Relaxed crystal structures

ZnAl3GeN5 (P1), relaxed in r2SCAN:
{"group": "P1", "cell": {"a": 5.395, "b": 5.423, "c": 4.427, "alpha": 65.9, "beta": 65.75, "gamma": 80.57}, "sites": [["Zn", "1a", 0, 0, 0], ["Ge", "1a", 0.2043, 0.5981, 0.5931], ["Al", "1a", 0.4075, 0.1984, 0.2006], ["Al", "1a", 0.6035, 0.8021, 0.7936], ["Al", "1a", 0.8032, 0.398, 0.3919], ["N", "1a", 0.3215, 0.8929, 0.1605], ["N", "1a", 0.5015, 0.4995, 0.7449], ["N", "1a", 0.6858, 0.1045, 0.3716], ["N", "1a", 0.9016, 0.6814, 0.9353], ["N", "1a", 0.1084, 0.3189, 0.5186]]}

ZnAl3GeN5 (Cm), relaxed in r2SCAN:
{"group": "Cm", "cell": {"a": 16.237, "b": 3.108, "c": 4.449, "beta": 105.82}, "sites": [["Zn", "2a", 0, 0, 0], ["Al", "2a", 0.2074, 0, 0.2116], ["Al", "2a", 0.4033, 0, 0.3966], ["Ge", "2a", 0.6034, 0, 0.6112], ["Al", "2a", 0.8054, 0, 0.8034], ["N", "2a", 0.1115, 0, 0.3748], ["N", "2a", 0.3041, 0, 0.5573], ["N", "2a", 0.5047, 0, 0.7225], ["N", "2a", 0.7029, 0, 0.9574], ["N", "2a", 0.896, 0, 0.1576]]}

ZnAl3SiN5 (Cm), relaxed in r2SCAN:
{"group": "Cm", "cell": {"a": 16.026, "b": 3.056, "c": 4.41, "beta": 105.95}, "sites": [["Zn", "2a", 0, 0, 0], ["Al", "2a", 0.2021, 0, 0.2076], ["Al", "2a", 0.4025, 0, 0.3962], ["Si", "2a", 0.6016, 0, 0.6132], ["Al", "2a", 0.8017, 0, 0.7991], ["N", "2a", 0.1095, 0, 0.3988], ["N", "2a", 0.3012, 0, 0.5501], ["N", "2a", 0.5075, 0, 0.7161], ["N", "2a", 0.6954, 0, 0.9433], ["N", "2a", 0.8942, 0, 0.1518]]}

ZnAl3GeN5 (C2221), relaxed in r2SCAN:
{"group": "C222_1", "cell": {"a": 21.846, "b": 4.459, "c": 4.418}, "sites": [["Zn", "4a", 0.0516, 0, 0], ["Ge", "4a", 0.4486, 0, 0], ["Al", "4a", 0.2509, 0, 0], ["Al", "4a", 0.6514, 0, 0], ["Al", "4a", 0.8479, 0, 0], ["N", "4b", 0, 0.2763, 0.25], ["N", "8c", 0.1036, 0.7377, 0.2671], ["N", "8c", 0.2008, 0.247, 0.2455]]}

ZnAl3GeN5 (P2221), relaxed in r2SCAN:
{"group": "P222_1", "cell": {"a": 21.851, "b": 4.43, "c": 4.449}, "sites": [["Zn", "2a", 0.0507, 0, 0], ["Zn", "2b", 0.1535, 0.5, 0], ["Ge", "2a", 0.8456, 0, 0], ["Ge", "2b", 0.9483, 0.5, 0], ["Al", "2a", 0.2547, 0, 0], ["Al", "2a", 0.4509, 0, 0], ["Al", "2a", 0.6478, 0, 0], ["Al", "2b", 0.353, 0.5, 0], ["Al", "2b", 0.5492, 0.5, 0], ["Al", "2b", 0.7459, 0.5, 0], ["N", "2c", 0, 0.2824, 0.25], ["N", "4e", 0.1025, 0.7534, 0.2787], ["N", "4e", 0.2063, 0.234, 0.2613], ["N", "4e", 0.3035, 0.7466, 0.2477], ["N", "4e", 0.4017, 0.2492, 0.2505], ["N", "2d", 0.5, 0.7496, 0.25]]}

ZnAl3SiN5 (P2221), relaxed in r2SCAN:
{"group": "P222_1", "cell": {"a": 21.422, "b": 4.377, "c": 4.411}, "sites": [["Zn", "2a", 0.0481, 0, 0], ["Zn", "2b", 0.1458, 0.5, 0], ["Si", "2a", 0.8526, 0, 0], ["Si", "2b", 0.9508, 0.5, 0], ["Al", "2a", 0.2471, 0, 0], ["Al", "2a", 0.4494, 0, 0], ["Al", "2a", 0.6527, 0, 0], ["Al", "2b", 0.3485, 0.5, 0], ["Al", "2b", 0.5508, 0.5, 0], ["Al", "2b", 0.7541, 0.5, 0], ["N", "2c", 0, 0.3074, 0.25], ["N", "4e", 0.0976, 0.7544, 0.3025], ["N", "4e", 0.1967, 0.2216, 0.27], ["N", "4e", 0.2972, 0.7451, 0.2471], ["N", "4e", 0.3986, 0.2488, 0.2507], ["N", "2d", 0.5, 0.7495, 0.25]]}

Zn2Be3Si5N10 (I212121), relaxed in r2SCAN:
{"group": "I2_12_12_1", "cell": {"a": 41.149, "b": 4.209, "c": 4.204}, "sites": [["Zn", "4a", 0.0263, 0, 0.25], ["Zn", "4a", 0.4207, 0, 0.25], ["Be", "4a", 0.2261, 0, 0.25], ["Be", "4a", 0.6303, 0, 0.25], ["Be", "4a", 0.8219, 0, 0.25], ["Si", "4a", 0.1304, 0, 0.25], ["Si", "4a", 0.3216, 0, 0.25], ["Si", "4a", 0.5267, 0, 0.25], ["Si", "4a", 0.7261, 0, 0.25], ["Si", "4a", 0.9201, 0, 0.25], ["N", "4c", 0, 0.25, 0.5537], ["N", "8d", 0.0531, 0.699, 0.4972], ["N", "8d", 0.1067, 0.2643, 0.47], ["N", "8d", 0.1543, 0.7627, 0.5031], ["N", "8d", 0.2022, 0.2504, 0.5097], ["N", "4b", 0.25, 0.26, 0]]}

ZnAl2TiN4 (Pmn21), relaxed in r2SCAN:
{"group": "Pmn2_1", "cell": {"a": 6.328, "b": 5.553, "c": 5.089}, "sites": [["Al", "4b", 0.2489, 0.3378, 0], ["Zn", "2a", 0, 0.1635, 0.4995], ["Ti", "2a", 0, 0.8318, -0.0017], ["N", "2a", 0, 0.8094, 0.3762], ["N", "2a", 0, 0.1698, 0.9033], ["N", "4b", 0.2607, 0.3433, 0.3722]]}

ZnAl3GeN5 (P1), relaxed in r2SCAN:
{"group": "P1", "cell": {"a": 5.424, "b": 8.291, "c": 5.076, "alpha": 90.06, "beta": 89.98, "gamma": 70.9}, "sites": [["Zn", "1a", 0, 0, 0], ["Zn", "1a", 0.4733, 0.3988, 0.5011], ["Ge", "1a", 0.2095, 0.5989, 0.0041], ["Ge", "1a", 0.0745, 0.2001, 0.5033], ["Al", "1a", 0.4048, 0.1971, 0.0006], ["Al", "1a", 0.8082, 0.4014, 0.0016], ["Al", "1a", 0.6051, 0.8019, 0.002], ["Al", "1a", 0.873, 0.602, 0.4975], ["Al", "1a", 0.2742, 0.8021, 0.5004], ["Al", "1a", 0.6691, -0.003, 0.5049], ["N", "1a", 0.0022, 0.0036, 0.405], ["N", "1a", 0.4005, 0.1865, 0.3725], ["N", "1a", 0.8304, 0.3989, 0.3731], ["N", "1a", 0.191, 0.6143, 0.3705], ["N", "1a", 0.6061, 0.7969, 0.3768], ["N", "1a", 0.072, 0.2138, 0.8697], ["N", "1a", 0.4738, 0.4002, 0.9057], ["N", "1a", 0.8788, 0.6016, 0.8773], ["N", "1a", 0.2897, 0.7832, 0.8725], ["N", "1a", 0.6481, -0.0007, 0.8725]]}

ZnAl3GeN5 (P21), relaxed in r2SCAN:
{"group": "P2_1", "cell": {"a": 6.294, "b": 5.074, "c": 13.588, "beta": 96.66}, "sites": [["Zn", "2a", 0.3162, 0, 0.2665], ["Zn", "2a", 0.2169, 0.0004, 0.867], ["Ge", "2a", 0.8173, 0.0029, 0.2698], ["Ge", "2a", 0.7168, 0.0012, 0.868], ["Al", "2a", 0.0158, -0.0001, 0.0668], ["Al", "2a", 0.5176, -0.0001, 0.0669], ["Al", "2a", 0.1156, 0.0007, 0.4685], ["Al", "2a", 0.6184, -0.0004, 0.4679], ["Al", "2a", 0.9177, 0.0004, 0.666], ["Al", "2a", 0.4157, -0.0001, 0.665], ["N", "2a", 0.3165, 0.4038, 0.2655], ["N", "2a", 0.2156, 0.4039, 0.8629], ["N", "2a", 0.818, 0.3699, 0.2755], ["N", "2a", 0.7191, 0.3677, 0.8764], ["N", "2a", 0.0327, 0.3711, 0.064], ["N", "2a", 0.4993, 0.371, 0.0638], ["N", "2a", 0.1183, 0.3781, 0.4658], ["N", "2a", 0.6155, 0.3771, 0.4685], ["N", "2a", 0.9303, 0.373, 0.6629], ["N", "2a", 0.4019, 0.3726, 0.6632]]}

ZnAl3GeN5 (P21), relaxed in r2SCAN:
{"group": "P2_1", "cell": {"a": 6.289, "b": 5.069, "c": 27.047, "beta": 90.22}, "sites": [["Zn", "2a", 0.6222, 0, 0.8804], ["Zn", "2a", 0.877, 0.0002, 0.9826], ["Zn", "2a", 0.6246, 0.0003, 0.0841], ["Zn", "2a", 0.8704, 0.0002, 0.1861], ["Ge", "2a", 0.123, 0.0018, 0.8814], ["Ge", "2a", 0.373, 0.0018, 0.9838], ["Ge", "2a", 0.1283, 0.0024, 0.0861], ["Ge", "2a", 0.3682, 0.0023, 0.1881], ["Al", "2a", 0.6201, -0.0011, 0.2865], ["Al", "2a", 0.1228, -0.001, 0.2869], ["Al", "2a", 0.8729, -0.0022, 0.3849], ["Al", "2a", 0.3733, -0.0017, 0.3854], ["Al", "2a", 0.625, -0.002, 0.4838], ["Al", "2a", 0.1245, -0.0019, 0.4837], ["Al", "2a", 0.8763, -0.0019, 0.5824], ["Al", "2a", 0.3764, -0.0019, 0.5824], ["Al", "2a", 0.628, -0.0011, 0.6814], ["Al", "2a", 0.128, -0.0022, 0.681], ["Al", "2a", 0.8792, -0.0006, 0.78], ["Al", "2a", 0.3805, -0.0009, 0.78], ["N", "2a", 0.6353, 0.3965, 0.8776], ["N", "2a", 0.1102, 0.3654, 0.8842], ["N", "2a", 0.8597, 0.3952, 0.9794], ["N", "2a", 0.3889, 0.3646, 0.9862], ["N", "2a", 0.6412, 0.396, 0.0821], ["N", "2a", 0.1119, 0.3654, 0.0875], ["N", "2a", 0.8681, 0.4031, 0.1852], ["N", "2a", 0.3705, 0.3688, 0.1906], ["N", "2a", 0.6233, 0.3768, 0.2863], ["N", "2a", 0.1196, 0.3767, 0.2863], ["N", "2a", 0.873, 0.3769, 0.3852], ["N", "2a", 0.3731, 0.3773, 0.3851], ["N", "2a", 0.6247, 0.377, 0.4839], ["N", "2a", 0.1247, 0.377, 0.4838], ["N", "2a", 0.8768, 0.377, 0.5825], ["N", "2a", 0.3759, 0.377, 0.5825], ["N", "2a", 0.6275, 0.3776, 0.6805], ["N", "2a", 0.1284, 0.3765, 0.6817], ["N", "2a", 0.8657, 0.3717, 0.7781], ["N", "2a", 0.3937, 0.372, 0.7792]]}
